Relaxed structures: Sr0.5Ca0.5Zr0.75Hf0.25O3/SrTi0.75Ge0.25O3 on Ba0.5Pb0.5TiO3(001)

Each layer is strained to the substrate's lattice, and an alloy is one ordered cell. In a superlattice, the layers' middles were held while the interfaces relaxed.

Bulk Sr0.5Ca0.5Zr0.75Hf0.25O3, strained in its (001) plane, started from a⁻a⁻c⁺ tilts (Sr0.5Ca0.5Zr0.75Hf0.25O3), relaxed in r2SCAN:
{"group": "P-1", "cell": {"a": 5.606, "b": 5.606, "c": 8.268, "alpha": 90.02, "beta": 90.04, "gamma": 90.0}, "sites": [["Ca", "2i", 0.4672, 0.9991, 0.7485], ["Hf", "1h", 0.5, 0.5, 0.5], ["O", "2i", 0.0492, 0.9346, 0.7499], ["O", "2i", 0.1914, 0.3091, 0.9734], ["O", "2i", 0.1946, 0.3073, 0.5269], ["O", "2i", 0.3074, 0.8054, 0.4475], ["O", "2i", 0.3086, 0.8084, 0.0538], ["O", "2i", 0.4999, 0.5851, 0.7487], ["Sr", "2i", 0.0336, 0.5071, 0.2506], ["Zr", "1a", 0, 0, 0], ["Zr", "1b", 0, 0, 0.5], ["Zr", "1e", 0.5, 0.5, 0]]}

Bulk Sr0.5Ca0.5Zr0.75Hf0.25O3, strained in its (001) plane, started from a⁻a⁻c⁻ tilts (Sr0.5Ca0.5Zr0.75Hf0.25O3), relaxed in r2SCAN:
{"group": "P-1", "cell": {"a": 5.606, "b": 5.606, "c": 8.311, "alpha": 90.04, "beta": 90.09, "gamma": 90.0}, "sites": [["Ca", "2i", 0.0126, 0.5128, 0.2624], ["Hf", "1h", 0.5, 0.5, 0.5], ["O", "2i", 0.0386, 0.9424, 0.2498], ["O", "2i", 0.1842, 0.3176, 0.5004], ["O", "2i", 0.188, 0.688, 0.9467], ["O", "2i", 0.3085, 0.8068, 0.5344], ["O", "2i", 0.3148, 0.1853, 0], ["O", "2i", 0.4439, 0.5378, 0.251], ["Sr", "2i", 0.4967, 0.9964, 0.2449], ["Zr", "1a", 0, 0, 0], ["Zr", "1b", 0, 0, 0.5], ["Zr", "1e", 0.5, 0.5, 0]]}

A superlattice of the two layers (6 Ca, 3 Ge, 3 Hf, 72 O, 18 Sr, 10 Ti and 8 Zr atoms), relaxed in r2SCAN:
120
Lattice="5.606 0 0 0 5.606 0 -0.0083 0.0137 47.6262" pbc="T T T"
Ti 2.746 2.765 0.105
Zr 0.001 5.574 0.109
O 3.951 1.257 0.211
O 4.389 3.94 0.388
Ca 0.014 2.641 1.987
O 2.403 2.773 2.045
O 0.327 0.281 2.12
Sr 2.834 5.446 2.054
O 4.54 3.857 3.69
O 3.86 1.058 3.953
Hf 2.822 2.802 4.131
Zr 5.598 5.606 4.164
O 1.725 4.504 4.331
O 1.105 1.712 4.575
Sr 2.756 0.188 6.193
O 3.281 2.816 6.185
Ca 0 2.982 6.183
O 5.238 5.32 6.211
O 1.071 1.735 7.823
O 1.73 4.538 8.048
Zr 5.603 0.005 8.268
Zr 2.8 2.808 8.268
O 3.87 1.078 8.487
O 4.529 3.882 8.713
O 0.363 0.282 10.335
Ca 0.001 2.625 10.347
O 2.323 2.809 10.346
Sr 2.839 5.424 10.339
O 4.511 3.89 11.968
O 3.879 1.099 12.18
Zr 5.602 0.008 12.402
Hf 2.799 2.811 12.402
O 1.718 4.523 12.624
O 1.087 1.731 12.836
Sr 2.758 0.198 14.464
O 3.275 2.812 14.458
Ca 5.596 2.996 14.456
O 5.235 5.339 14.468
O 1.07 1.741 16.082
O 1.722 4.546 16.329
Zr 5.597 0.021 16.535
Zr 2.796 2.817 16.537
O 3.86 1.083 16.741
O 4.522 3.894 16.993
O 0.337 0.316 18.608
Ca 5.596 2.658 18.648
O 2.319 2.794 18.618
Sr 2.842 5.444 18.619
O 4.479 3.924 20.254
O 3.853 1.112 20.514
Zr -0.002 0.025 20.665
Hf 2.76 2.818 20.671
O 1.739 4.582 20.833
O 1.023 1.796 21.116
O 3.158 2.874 22.74
O 5.326 5.364 22.743
Sr 2.779 0.131 22.773
Ca 5.57 2.968 22.887
O 1.293 1.454 24.42
O 1.441 4.212 24.541
Ti 5.579 0.129 24.619
Ti 2.83 2.939 24.648
O 4.155 1.338 24.728
O 4.22 4.145 24.872
O 0.145 0.042 26.559
Sr 2.809 0.043 26.614
O 2.643 2.721 26.613
Sr 0.012 2.859 26.614
O 4.185 1.43 28.444
O 4.154 4.187 28.394
Ti 0.034 0.052 28.474
Ge 2.8 2.832 28.476
O 1.404 4.18 28.518
O 1.412 1.412 28.578
Sr 2.819 0.01 30.386
O 2.838 2.827 30.353
Sr 5.591 2.837 30.387
O 5.553 5.588 30.387
Ti 5.598 0.014 32.309
O 1.395 1.416 32.309
O 4.196 1.417 32.303
Ti 2.795 2.817 32.309
O 1.394 4.217 32.315
O 4.195 4.217 32.309
Sr 2.795 0.014 34.24
O 5.593 0.019 34.231
Sr 5.598 2.816 34.239
O 2.8 2.812 34.263
Ti 5.598 0.014 36.139
O 1.415 1.437 36.139
O 4.175 1.437 36.145
Ge 2.795 2.817 36.139
O 1.415 4.197 36.132
O 4.175 4.197 36.139
Sr 2.795 0.013 38.038
O 2.79 2.821 38.014
Sr 5.598 2.818 38.038
O -0.004 5.615 38.046
O 1.427 1.426 39.928
Ti 5.51 0.021 39.966
O 4.23 1.416 39.983
Ti 2.698 2.819 39.972
O 1.426 4.214 39.951
O 4.227 4.231 40.005
O 0.1 0.047 41.879
Sr 2.724 0.027 41.892
O 2.729 2.794 41.929
Sr 5.566 2.828 41.886
O 4.198 1.452 43.726
O 4.168 4.231 43.666
Ti 5.526 0.031 43.776
Ge 2.765 2.842 43.815
O 1.414 4.2 43.848
O 1.426 1.45 43.899
Sr 2.763 0.057 45.645
Sr 5.569 2.851 45.633
O 2.983 2.869 45.682
O 5.417 5.557 45.681
O 1.212 1.694 47.475
O 1.672 4.415 47.581
